Relaxed point defects in ZrNbC2 (R-3m)

Each is one defect in a periodic cell, named by the atoms that it adds and removes. Nearby atoms may have rearranged, and its site needn't be the most stable one. Unless it was free, the lattice is the bulk crystal's, which may come from another functional.

Be in place of one C atom (BeC29Nb15Zr15), relaxed in r2SCAN:
60
Lattice="-4.8603 8.4183 0 8.1005 -0.9354 -5.3127 -8.1005 -0.9354 -5.3127" pbc="T T T"
Zr -4.856 6.549 -10.607
C -1.625 -0.927 -9.244
C 1.632 -0.929 -9.242
C -3.238 1.873 -9.236
C 0.006 1.878 -9.242
C -4.856 4.669 -9.245
C -1.609 4.677 -9.242
Nb -3.23 -0.004 -7.967
Nb 3.236 -0.003 -7.965
Nb 0.002 0.08 -8.009
Nb -4.856 2.816 -7.965
Nb -1.633 2.8 -7.956
Nb 1.622 2.816 -7.958
Nb -6.541 5.578 -8.012
Nb -3.17 5.577 -8.011
Nb 0.008 5.608 -7.96
C -4.856 0.938 -6.705
C -1.622 0.946 -6.701
C 1.633 0.947 -6.699
C -6.483 3.734 -6.701
C -3.232 3.734 -6.7
C 0.004 3.743 -6.697
C -8.107 6.55 -6.701
Be -4.856 6.549 -6.718
C -1.605 6.553 -6.703
Zr -4.863 -0.929 -5.323
Zr -1.668 -0.902 -5.258
Zr 1.676 -0.902 -5.257
Zr 4.872 -0.929 -5.323
Zr -6.477 1.863 -5.324
Zr -3.232 1.874 -5.321
Zr 0.004 1.866 -5.314
Zr 3.245 1.881 -5.313
Zr -4.856 4.616 -5.262
Zr -8.087 4.684 -5.316
Zr -1.624 4.681 -5.315
Zr 1.627 4.675 -5.314
C -3.241 0.006 -3.916
C 0.004 0.011 -3.908
C 3.249 0.009 -3.92
C -4.855 2.804 -3.913
C -1.617 2.807 -3.92
C 1.622 2.807 -3.923
C -6.482 5.612 -3.909
C -3.231 5.608 -3.908
C -0.002 5.607 -3.929
Nb -1.602 0.945 -2.652
Nb 1.613 0.941 -2.653
Nb 0.016 3.74 -2.655
Nb -3.224 3.751 -2.653
Nb -4.859 6.55 -2.662
Nb -1.621 6.544 -2.647
C -3.235 1.876 -1.39
C 0.002 1.872 -1.386
C -4.853 4.681 -1.388
C -1.616 4.679 -1.385
C -6.471 7.485 -1.388
C -3.24 7.483 -1.387
Zr -1.62 2.808 -0.006
Zr -3.24 5.613 -0.003
